Relaxed structures from a DFT study of these cases:
- the reaction O-H* + Hf(NMe2)4 → O-Hf(NMe2)3* + HNMe2 (Hf(NMe2)4 = tetrakis(dimethylamido)hafnium) at a full inhibitor layer of (dimethylamino)trimethylsilane (bound by SiMe3(NMe2) + H* → SiC3H9* + C2H7N; 3.9 per nm²) on amorphous Ta2O5 with 4.7 OH per nm²
- the reaction O-[C3H9Si]* + Hf(NMe2)4 → O-Hf(NMe2)3* + [C3H9Si]NMe2 (Hf(NMe2)4 = tetrakis(dimethylamido)hafnium) at a full inhibitor layer of (dimethylamino)trimethylsilane (bound by SiMe3(NMe2) + H* → SiC3H9* + C2H7N; 3.9 per nm²) on amorphous Ta2O5 with 4.7 OH per nm²
- tetrakis(dimethylamido)hafnium adsorbed on a full inhibitor layer of (dimethylamino)trimethylsilane (bound by SiMe3(NMe2) + H* → SiC3H9* + C2H7N; 3.9 per nm²), less one molecule per cell, on amorphous Ta2O5 with 4.7 OH per nm²
- tetrakis(dimethylamido)hafnium adsorbed on a full inhibitor layer of (dimethylamino)trimethylsilane (bound by SiMe3(NMe2) + H* → SiC3H9* + C2H7N; 3.9 per nm²) on amorphous Ta2O5 with 4.7 OH per nm²
- the reaction O-[C3H9Si]* + Hf(NMe2)4 → O-Hf(NMe2)3* + [C3H9Si]NMe2 (Hf(NMe2)4 = tetrakis(dimethylamido)hafnium) at a full inhibitor layer of (dimethylamino)trimethylsilane (bound by SiMe3(NMe2) + H* → SiC3H9* + C2H7N; 3.9 per nm²), less one molecule per cell, on amorphous Ta2O5 with 4.7 OH per nm²
- the reaction O-H* + Hf(NMe2)4 → O-Hf(NMe2)3* + HNMe2 (Hf(NMe2)4 = tetrakis(dimethylamido)hafnium) at a full inhibitor layer of (dimethylamino)trimethylsilane (bound by SiMe3(NMe2) + H* → SiC3H9* + C2H7N; 3.9 per nm²), less one molecule per cell, on amorphous Ta2O5 with 4.7 OH per nm²

They can include metastable forms and reference structures, such as a clean host or a free molecule. Learned potentials proposed many of the starting structures, and made any amorphous part.

A slab (C23H76HfN4O66Si5Ta24), relaxed in r2SCAN+rVV10 with the first 49 atoms held:
199
Lattice="11.1278 0 0 -0.443 11.4116 0 0 0 35" pbc="T T F"
H 3.724 9.519 6
H 2.882 7.387 6.176
O 2.842 9.295 6.318
O 2.924 6.495 6.567
H 0.595 9.244 6.573
H 1.854 0.684 7.546
O 0.745 9.534 7.479
H 6.773 5.905 7.679
O 9.882 7.999 7.74
O 7.698 6.181 7.752
O 4.599 10.291 7.785
O 2.536 0.328 8.125
O 4.84 5.154 8.054
Ta 2.679 9.712 8.248
Ta 3.183 6.081 8.387
O 7.596 0.341 8.471
O 9.711 10.951 8.577
H 5.228 4.593 8.747
O 1.61 5.16 8.701
O 10.525 2.332 8.774
O 10.202 5.142 8.752
Ta 9.133 6.652 8.841
O 3.209 7.957 8.753
Ta 5.841 0.005 9.033
O 1.934 2.64 8.963
Ta 10.502 9.309 9.037
O 4.866 1.625 9.154
Ta 9.224 1.087 9.33
Ta 0.371 3.85 9.551
O 7.918 2.576 9.663
O 1.227 9.525 9.707
Ta 3.028 1.444 9.814
O 8.508 8.423 9.819
O 3.427 10.754 9.916
O -0.254 7.551 10.129
O 3.652 5.793 10.381
O 8.093 5.995 10.474
O 5.946 4.169 10.618
O 5.814 10.594 10.649
Ta 7.89 4.029 10.814
O 9.86 3.814 10.904
O 9.649 0.663 11.041
O 5.704 8.032 10.97
O 10.435 9.963 11.014
O 1.763 1.004 11.234
O 3.557 2.826 11.165
O 1.224 3.877 11.188
Ta 7.494 7.897 11.373
O 2.809 8.551 11.393
Ta 4.319 4.603 11.545
Ta 0.809 8.415 11.556
Ta 4.373 9.524 11.612
Ta -0.189 11.401 12.2
O 1.237 6.772 12.435
O 7.713 9.417 12.437
O 3.786 11.234 12.519
O -0.048 2.025 12.588
O 7.995 3.484 12.582
Ta 1.944 2.737 12.719
O 10.204 8.098 12.731
O 0.991 9.976 12.728
O 2.902 4.637 12.938
O 5.358 5.498 12.892
Ta 10.009 3.577 13.009
O 9.917 5.423 12.975
O 7.666 6.818 12.995
O 4.825 9.037 13.361
O 3.603 2.353 13.68
O 9.727 11.105 13.676
O 1.69 0.889 13.76
O 0.766 3.932 13.819
Ta 3.561 0.457 14.097
Ta 1.745 5.837 14.067
Ta 9.633 6.993 14.073
Ta 8.221 10.151 14.138
O 6.785 11.352 14.21
Ta 6.463 5.953 14.32
O 2.934 7.288 14.388
O 9.382 3.263 14.803
O 0.117 6.593 14.943
O 8.589 8.442 14.919
O 2.956 10.157 15.025
O 8.294 5.711 15.169
Ta 4.026 8.595 15.163
O 6.268 4.274 15.272
O 5.561 7.195 15.258
H 0.012 10.004 15.309
O 4.992 0.804 15.454
O 2.366 5.082 15.713
H 1.969 1.986 15.982
Ta 7.974 3.838 15.956
O 5.628 9.708 16.044
Ta 6.677 0.314 16.07
O 8.196 10.768 16.148
H 10.781 1.484 16.254
O 7.447 2.051 16.291
H 3.65 2.39 16.435
H 10.766 8.684 16.433
C -0.197 9.758 16.352
H 10.902 3.842 16.624
H 6.077 9.165 16.705
C 2.608 2.428 16.752
H 0.723 9.975 16.898
O 3.536 8.213 16.97
Si 2.123 4.194 17.068
Si 9.563 10.752 17.128
H 7.869 7.519 17.164
C 10.543 1.108 17.252
C 0.307 4.323 17.448
H -0.007 5.366 17.481
H 6.242 6.952 17.586
H 9.765 1.742 17.677
H 2.507 1.826 17.658
O 8.176 4.464 17.718
H 2.167 10.905 17.786
H 0.307 1.21 17.874
H 1.057 7.269 17.916
O 6.586 0.115 17.991
H 4.203 5.055 18.019
C 7.237 7.169 17.985
H 3.836 10.976 18.318
H 0.009 3.834 18.377
C 3.201 4.877 18.421
H 5.444 2.906 18.509
Si 3.013 8.663 18.467
C 2.869 10.519 18.526
H 7.136 7.977 18.714
H 2.815 5.823 18.789
C 1.343 7.876 18.778
H 9.32 8.929 18.786
C 9.159 10.008 18.793
Si 7.931 5.676 18.854
H 0.573 8.636 18.917
H 4.243 1.748 19.076
H 10.246 6.58 19.077
H 8.123 10.192 19.079
H 8.437 2.5 19.223
C 5.208 2.2 19.308
H 3.288 4.189 19.265
Si 6.528 0.901 19.447
H 2.534 10.848 19.515
H 5.202 8.633 19.615
H 9.8 10.437 19.571
H 5.713 4.958 19.738
C 9.527 6.07 19.716
H 4.442 7.041 19.699
H 1.339 7.236 19.663
C 4.252 8.113 19.747
H 8.974 0.948 19.895
H 1.689 1.412 19.859
C 8.165 1.679 19.889
C 6.712 5.117 20.142
H 10.005 5.169 20.107
H 5.1 2.766 20.234
H 0.068 1.816 20.445
H 1.328 3.056 20.418
C 1.14 1.989 20.619
H 7.03 4.201 20.641
H 9.312 6.729 20.565
H 4.658 10.717 20.732
H 3.889 8.345 20.753
C 5.664 11.124 20.823
H 8.096 2.079 20.906
H 6.641 5.904 20.9
H 6.363 10.287 20.877
H -0.22 9.034 21.042
H 8.535 9.393 21.532
H 3.551 1.205 21.562
H 6.166 0.247 21.776
H 0.999 9.968 21.924
N 1.517 1.618 21.968
C 0.023 9.479 22.017
H 3.218 2.867 22.063
H 8.793 3.884 22.127
C 2.922 1.819 22.225
H 10.563 3.865 22.185
N 10.139 10.427 22.444
C 8.836 9.804 22.509
H 0.131 8.646 22.73
C 9.661 3.656 22.765
H 8.071 10.525 22.806
Hf 0 0.879 23.093
N 9.657 2.286 23.219
H 8.815 8.971 23.229
H 3.157 1.555 23.258
H 7.553 2.04 23.38
H 9.631 4.367 23.606
C 8.471 1.969 23.986
H 8.52 0.947 24.381
H 8.347 2.642 24.848
H 0.742 9.985 24.806
N 0.786 0.628 24.947
H 0.496 2.65 25.441
C 0.84 10.807 25.517
H 1.902 10.888 25.796
C 0.898 1.732 25.879
H 1.945 1.924 26.156
H 0.288 10.531 26.428
H 0.347 1.536 26.811

A slab (C23H76HfN4O66Si5Ta24), relaxed in r2SCAN+rVV10 with the first 49 atoms held:
199
Lattice="11.1278 0 0 -0.443 11.4116 0 0 0 35" pbc="T T F"
H 3.724 9.519 6
H 2.882 7.387 6.176
O 2.842 9.295 6.318
O 2.924 6.495 6.567
H 0.595 9.244 6.573
H 1.854 0.684 7.546
O 0.745 9.534 7.479
H 6.773 5.905 7.679
O 9.882 7.999 7.74
O 7.698 6.181 7.752
O 4.599 10.291 7.785
O 2.536 0.328 8.125
O 4.84 5.154 8.054
Ta 2.679 9.712 8.248
Ta 3.183 6.081 8.387
O 7.596 0.341 8.471
O 9.711 10.951 8.577
H 5.228 4.593 8.747
O 1.61 5.16 8.701
O 10.525 2.332 8.774
O 10.202 5.142 8.752
Ta 9.133 6.652 8.841
O 3.209 7.957 8.753
Ta 5.841 0.005 9.033
O 1.934 2.64 8.963
Ta 10.502 9.309 9.037
O 4.866 1.625 9.154
Ta 9.224 1.087 9.33
Ta 0.371 3.85 9.551
O 7.918 2.576 9.663
O 1.227 9.525 9.707
Ta 3.028 1.444 9.814
O 8.508 8.423 9.819
O 3.427 10.754 9.916
O -0.254 7.551 10.129
O 3.652 5.793 10.381
O 8.093 5.995 10.474
O 5.946 4.169 10.618
O 5.814 10.594 10.649
Ta 7.89 4.029 10.814
O 9.86 3.814 10.904
O 9.649 0.663 11.041
O 5.704 8.032 10.97
O 10.435 9.963 11.014
O 1.763 1.004 11.234
O 3.557 2.826 11.165
O 1.224 3.877 11.188
Ta 7.494 7.897 11.373
O 2.809 8.551 11.393
Ta 4.319 4.604 11.545
Ta 0.81 8.417 11.554
Ta 4.373 9.525 11.613
Ta -0.188 11.401 12.202
O 1.237 6.771 12.425
O 7.713 9.418 12.439
O 3.787 11.236 12.52
O -0.048 2.024 12.589
O 7.996 3.484 12.582
Ta 1.943 2.738 12.72
O 10.207 8.099 12.733
O 0.992 9.977 12.728
O 2.898 4.638 12.928
O 5.358 5.496 12.895
Ta 10.011 3.579 13.006
O 9.913 5.426 12.97
O 7.663 6.82 12.996
O 4.82 9.037 13.363
O 3.602 2.358 13.687
O 9.728 11.105 13.678
O 1.693 0.89 13.76
O 0.762 3.935 13.811
Ta 3.566 0.461 14.099
Ta 1.745 5.84 14.058
Ta 9.633 6.993 14.071
Ta 8.221 10.152 14.139
O 6.791 11.356 14.219
Ta 6.46 5.955 14.324
O 2.92 7.3 14.393
O 9.39 3.272 14.806
O 0.118 6.586 14.943
O 8.587 8.441 14.919
O 2.958 10.165 15.033
O 8.292 5.715 15.168
Ta 4.022 8.599 15.168
O 6.27 4.28 15.283
O 5.557 7.197 15.263
H 0.047 10.025 15.303
O 5.003 0.804 15.451
O 2.396 5.048 15.669
H 1.979 1.937 16.049
Ta 7.982 3.842 15.955
Ta 6.682 0.317 16.083
O 5.627 9.71 16.052
H 10.763 1.494 16.183
O 8.196 10.766 16.162
O 7.454 2.055 16.295
C -0.193 9.763 16.334
H 3.678 2.333 16.442
H 10.73 8.693 16.385
H 10.974 3.891 16.749
H 6.094 9.156 16.692
C 2.645 2.401 16.782
H 0.719 9.933 16.909
O 3.531 8.21 16.974
Si 2.217 4.19 17.052
Si 9.581 10.773 17.114
C 10.569 1.13 17.195
H 7.92 7.511 17.178
C 0.432 4.38 17.532
H 0.149 5.432 17.546
H 6.289 6.955 17.599
H 2.563 1.841 17.717
H 9.823 1.779 17.652
O 8.222 4.469 17.712
H 0.364 1.226 17.769
H 4.439 4.803 17.812
H 0.868 7.648 17.898
H 2.095 10.888 17.865
O 6.562 0.138 18.004
C 7.285 7.166 17.998
C 3.444 4.884 18.261
H 3.803 10.976 18.252
H 3.253 5.939 18.431
H 0.165 3.926 18.487
Si 3.034 8.657 18.481
C 2.861 10.508 18.541
H 5.249 2.805 18.712
H 7.189 7.975 18.727
C 1.395 7.834 18.836
H 9.369 8.955 18.775
C 9.234 10.038 18.797
Si 7.967 5.665 18.865
H 8.34 2.584 19.137
H 10.282 6.554 19.123
H 8.224 10.248 19.147
H 3.454 4.363 19.22
H 4.19 1.573 19.387
H 1.502 6.879 19.353
Si 6.557 0.868 19.49
C 5.146 2.079 19.52
H 0.761 8.477 19.454
H 9.939 10.441 19.532
H 5.24 8.702 19.591
H 2.611 10.835 19.555
H 9.023 1.072 19.748
H 5.752 4.881 19.703
H 4.552 7.08 19.678
C 4.315 8.143 19.737
C 8.17 1.748 19.816
C 9.551 6.051 19.753
H 0.452 1.935 19.91
C 6.731 5.095 20.132
H 10.025 5.155 20.161
H 1.753 3.048 20.363
H 5.109 2.63 20.462
H 1.967 1.3 20.572
H 9.325 6.717 20.592
C 1.242 2.126 20.652
H 7.069 4.212 20.677
H 8.151 2.141 20.837
H 3.96 8.35 20.751
H 6.603 5.904 20.858
H 6.615 10.231 20.851
H 4.889 10.601 20.87
C 5.885 11.043 20.869
H 3.057 5.682 21.147
H 1.124 7.248 21.634
H 10.31 0.781 21.718
H 6.456 0.16 21.819
N 0.702 2.238 21.985
H 9.222 3.85 22.095
H 3.279 4.285 22.206
C 2.938 5.33 22.181
H 0.686 0.159 22.428
C 0.012 1.03 22.395
N 1.564 5.438 22.634
C 1.093 6.803 22.638
H 3.63 5.912 22.81
H 8.377 5.094 23.028
H 0.061 6.844 22.992
C 8.889 4.122 23.101
H 1.704 7.442 23.295
H 10.709 1.148 23.398
H 8.135 3.381 23.414
Hf 0.764 3.726 23.374
N 10.011 4.171 24.015
H 1.86 1.096 24.677
N 1.881 3.173 24.987
H 3.354 1.711 25.397
C 2.261 1.833 25.377
C 9.594 4.5 25.36
H 9.103 5.483 25.403
H 2.163 5.176 25.559
H 8.877 3.764 25.757
H 3.535 4.117 25.918
C 2.436 4.167 25.882
H 10.453 4.522 26.034
H 1.889 1.579 26.381
H 2.071 4.037 26.913

A slab (C23H76HfN4O66Si5Ta24), relaxed in r2SCAN+rVV10 with the first 49 atoms held:
199
Lattice="11.1278 0 0 -0.443 11.4116 0 0 0 35" pbc="T T F"
H 3.724 9.519 6
H 2.882 7.387 6.176
O 2.842 9.295 6.318
O 2.924 6.495 6.567
H 0.595 9.244 6.573
H 1.854 0.684 7.546
O 0.745 9.534 7.479
H 6.773 5.905 7.679
O 9.882 7.999 7.74
O 7.698 6.181 7.752
O 4.599 10.291 7.785
O 2.536 0.328 8.125
O 4.84 5.154 8.054
Ta 2.679 9.712 8.248
Ta 3.183 6.081 8.387
O 7.596 0.341 8.471
O 9.711 10.951 8.577
H 5.228 4.593 8.747
O 1.61 5.16 8.701
O 10.525 2.332 8.774
O 10.202 5.142 8.752
Ta 9.133 6.652 8.841
O 3.209 7.957 8.753
Ta 5.841 0.005 9.033
O 1.934 2.64 8.963
Ta 10.502 9.309 9.037
O 4.866 1.625 9.154
Ta 9.224 1.087 9.33
Ta 0.371 3.85 9.551
O 7.918 2.576 9.663
O 1.227 9.525 9.707
Ta 3.028 1.444 9.814
O 8.508 8.423 9.819
O 3.427 10.754 9.916
O -0.254 7.551 10.129
O 3.652 5.793 10.381
O 8.093 5.995 10.474
O 5.946 4.169 10.618
O 5.814 10.594 10.649
Ta 7.89 4.029 10.814
O 9.86 3.814 10.904
O 9.649 0.663 11.041
O 5.704 8.032 10.97
O 10.435 9.963 11.014
O 1.763 1.004 11.234
O 3.557 2.826 11.165
O 1.224 3.877 11.188
Ta 7.494 7.897 11.373
O 2.809 8.551 11.393
Ta 4.319 4.604 11.545
Ta 0.809 8.417 11.555
Ta 4.373 9.525 11.612
Ta -0.188 11.401 12.201
O 1.233 6.772 12.433
O 7.712 9.418 12.437
O 3.788 11.236 12.519
O -0.047 2.025 12.59
O 7.995 3.485 12.582
Ta 1.943 2.739 12.72
O 10.203 8.098 12.73
O 0.991 9.976 12.728
O 2.901 4.638 12.937
O 5.359 5.496 12.894
Ta 10.009 3.577 13.008
O 9.915 5.423 12.975
O 7.664 6.819 12.996
O 4.826 9.039 13.361
O 3.603 2.356 13.682
O 9.73 11.105 13.678
O 1.692 0.89 13.76
O 0.766 3.933 13.82
Ta 3.564 0.46 14.098
Ta 1.745 5.84 14.064
Ta 9.632 6.994 14.072
Ta 8.223 10.151 14.137
O 6.788 11.353 14.21
Ta 6.461 5.954 14.322
O 2.933 7.292 14.382
O 9.382 3.264 14.802
O 0.117 6.594 14.942
O 8.587 8.441 14.919
O 2.956 10.16 15.025
O 8.293 5.712 15.171
Ta 4.024 8.597 15.161
O 6.268 4.275 15.276
O 5.56 7.196 15.26
H 0.013 9.987 15.312
O 4.993 0.802 15.457
O 2.369 5.09 15.712
H 1.974 1.991 15.986
Ta 7.975 3.839 15.956
O 5.625 9.709 16.047
Ta 6.679 0.313 16.07
O 8.196 10.764 16.149
H 10.785 1.476 16.245
O 7.448 2.052 16.29
H 3.655 2.407 16.429
H 10.761 8.673 16.441
C -0.199 9.746 16.355
H 10.91 3.841 16.595
H 6.085 9.16 16.696
C 2.614 2.438 16.752
H 0.72 9.962 16.902
O 3.522 8.216 16.965
Si 2.12 4.202 17.066
Si 9.564 10.748 17.128
C 10.548 1.103 17.245
H 7.893 7.522 17.165
C 0.3 4.322 17.429
H -0.02 5.364 17.46
H 6.263 6.962 17.586
H 9.773 1.741 17.67
H 2.522 1.836 17.658
O 8.179 4.463 17.72
H 2.159 10.916 17.783
H 0.314 1.204 17.864
H 1.044 7.291 17.948
O 6.594 0.115 17.992
H 4.19 5.074 18.034
C 7.259 7.174 17.985
H 3.839 10.99 18.285
H -0.009 3.829 18.352
C 3.186 4.888 18.428
H 5.467 2.917 18.474
Si 3.016 8.677 18.463
C 2.875 10.534 18.512
H 7.161 7.982 18.714
H 2.792 5.831 18.797
C 1.348 7.899 18.803
H 9.323 8.934 18.797
C 9.162 10.014 18.797
Si 7.942 5.677 18.855
H 4.256 1.771 19.041
H 0.585 8.665 18.951
H 10.267 6.555 19.084
H 8.125 10.2 19.082
H 8.446 2.508 19.236
C 5.22 2.22 19.278
H 3.271 4.197 19.269
Si 6.53 0.913 19.441
H 2.557 10.871 19.505
H 5.215 8.655 19.595
H 9.804 10.447 19.571
H 5.717 4.98 19.74
C 9.539 6.056 19.722
H 4.462 7.06 19.678
H 1.355 7.263 19.691
C 4.269 8.131 19.733
H 1.657 1.412 19.839
H 8.975 0.949 19.898
C 8.168 1.683 19.895
C 6.718 5.13 20.143
H 10.005 5.15 20.116
H 5.104 2.797 20.197
H 1.272 3.059 20.375
H 0.041 1.791 20.451
C 1.111 1.992 20.599
H 7.028 4.209 20.639
H 9.332 6.719 20.569
H 3.912 8.357 20.742
H 4.644 10.74 20.727
C 5.648 11.151 20.824
H 8.096 2.075 20.915
H 6.657 5.916 20.901
H 6.349 10.317 20.896
H -0.254 9.024 21.049
H 3.561 1.294 21.514
H 8.541 9.453 21.536
H 6.138 0.285 21.773
H 1.004 9.976 21.848
N 1.523 1.654 21.946
H 3.186 2.957 21.982
C 0.026 9.504 21.997
C 2.926 1.904 22.174
H 8.703 3.824 22.236
H 10.473 3.887 22.229
N 10.167 10.479 22.415
C 8.852 9.883 22.501
H 0.152 8.697 22.737
C 9.603 3.643 22.843
H 8.101 10.628 22.778
Hf 0.045 0.914 23.118
H 3.187 1.673 23.208
H 8.813 9.07 23.243
N 9.68 2.278 23.308
H 7.599 1.916 23.55
H 9.572 4.355 23.681
C 8.541 1.906 24.12
H 1.371 10.277 24.408
H 8.664 0.893 24.526
N 0.876 0.668 24.955
H 8.413 2.583 24.978
C 1.25 10.928 25.279
H 2.255 11.228 25.611
H 0.076 2.394 25.836
C 0.702 1.538 26.098
H 0.808 10.324 26.084
H 1.666 1.924 26.462
H 0.226 1.014 26.941

A slab (C15H52O66Si5Ta24), relaxed in r2SCAN+rVV10 with the first 49 atoms held:
162
Lattice="11.1278 0 0 -0.443 11.4116 0 0 0 30" pbc="T T F"
H 3.724 9.519 6
H 2.882 7.387 6.176
O 2.842 9.295 6.318
O 2.924 6.495 6.567
H 0.595 9.244 6.573
H 1.854 0.684 7.546
O 0.745 9.534 7.479
H 6.773 5.905 7.679
O 9.882 7.999 7.74
O 7.698 6.181 7.752
O 4.599 10.291 7.785
O 2.536 0.328 8.125
O 4.84 5.154 8.054
Ta 2.679 9.712 8.248
Ta 3.183 6.081 8.387
O 7.596 0.341 8.471
O 9.711 10.951 8.577
H 5.228 4.593 8.747
O 1.61 5.16 8.701
O 10.525 2.332 8.774
O 10.202 5.142 8.752
Ta 9.133 6.652 8.841
O 3.209 7.957 8.753
Ta 5.841 0.005 9.033
O 1.934 2.64 8.963
Ta 10.502 9.309 9.037
O 4.866 1.625 9.154
Ta 9.224 1.087 9.33
Ta 0.371 3.85 9.551
O 7.918 2.576 9.663
O 1.227 9.525 9.707
Ta 3.028 1.444 9.814
O 8.508 8.423 9.819
O 3.427 10.754 9.916
O -0.254 7.551 10.129
O 3.652 5.793 10.381
O 8.093 5.995 10.474
O 5.946 4.169 10.618
O 5.814 10.594 10.649
Ta 7.89 4.029 10.814
O 9.86 3.814 10.904
O 9.649 0.663 11.041
O 5.704 8.032 10.97
O 10.435 9.963 11.014
O 1.763 1.004 11.234
O 3.557 2.826 11.165
O 1.224 3.877 11.188
Ta 7.494 7.897 11.373
O 2.809 8.551 11.393
Ta 4.319 4.604 11.544
Ta 0.81 8.417 11.554
Ta 4.372 9.525 11.613
Ta -0.188 11.401 12.201
O 1.239 6.771 12.428
O 7.714 9.417 12.441
O 3.788 11.236 12.519
O -0.049 2.023 12.588
O 7.995 3.485 12.583
Ta 1.943 2.738 12.72
O 10.211 8.099 12.736
O 0.995 9.978 12.726
O 2.899 4.638 12.929
O 5.357 5.5 12.89
Ta 10.011 3.578 13.007
O 9.914 5.425 12.97
O 7.666 6.821 12.995
O 4.817 9.037 13.365
O 3.601 2.358 13.686
O 9.732 11.103 13.68
O 1.693 0.891 13.76
O 0.762 3.934 13.81
Ta 3.566 0.461 14.098
Ta 1.745 5.838 14.059
Ta 9.635 6.991 14.073
Ta 8.225 10.151 14.142
O 6.795 11.355 14.22
Ta 6.46 5.956 14.32
O 2.915 7.299 14.404
O 9.391 3.27 14.808
O 0.117 6.581 14.946
O 8.592 8.442 14.923
O 2.957 10.165 15.034
O 8.291 5.716 15.165
Ta 4.022 8.6 15.169
O 6.267 4.278 15.273
O 5.556 7.198 15.255
H 0.064 10.061 15.338
O 5.003 0.801 15.449
O 2.394 5.038 15.667
Ta 7.977 3.841 15.95
Ta 6.683 0.315 16.082
H 1.979 1.936 16.05
O 5.629 9.711 16.054
O 8.2 10.772 16.161
H 10.814 1.493 16.28
O 7.45 2.056 16.293
H 3.679 2.321 16.449
H 10.739 8.703 16.385
C -0.19 9.775 16.36
H 10.975 3.896 16.746
H 6.086 9.158 16.702
C 2.645 2.396 16.785
O 3.54 8.217 16.982
H 0.709 9.938 16.956
Si 2.22 4.185 17.053
H 7.84 7.512 17.133
Si 9.568 10.764 17.138
C 10.55 1.12 17.273
C 0.436 4.364 17.539
H 0.152 5.415 17.581
H 6.221 6.941 17.585
H 2.556 1.834 17.718
H 9.769 1.763 17.677
O 8.206 4.474 17.707
H 2.174 10.894 17.77
H 0.301 1.217 17.914
H 4.444 4.726 17.874
H 0.878 7.617 17.912
O 6.574 0.139 18.006
C 7.221 7.165 17.965
C 3.436 4.909 18.256
H 3.3 5.987 18.29
H 3.835 10.974 18.315
H 0.174 3.885 18.483
Si 3.033 8.665 18.485
C 2.866 10.519 18.524
H 5.276 2.815 18.679
H 7.129 7.979 18.689
H 9.307 8.91 18.746
Si 7.938 5.686 18.839
C 1.4 7.833 18.846
C 9.183 9.993 18.795
H 10.255 6.585 19.054
H 8.167 10.205 19.128
H 8.37 2.558 19.165
H 3.366 4.503 19.267
H 4.2 1.606 19.37
H 1.529 6.891 19.382
Si 6.557 0.872 19.491
C 5.162 2.102 19.497
H 0.754 8.474 19.451
H 2.525 10.865 19.505
H 5.239 8.657 19.615
H 9.875 10.368 19.555
H 5.751 4.88 19.723
C 9.523 6.11 19.704
H 4.477 7.069 19.735
H 9.021 1.053 19.831
C 4.29 8.142 19.762
C 8.171 1.736 19.854
C 6.733 5.112 20.131
H 9.989 5.225 20.143
H 5.133 2.667 20.431
H 9.299 6.808 20.516
H 7.097 4.241 20.676
H 3.931 8.393 20.764
H 4.837 10.613 20.825
H 8.118 2.152 20.864
H 6.606 5.928 20.85
H 6.561 10.238 20.874
C 5.833 11.052 20.863
H 6.368 0.17 21.817
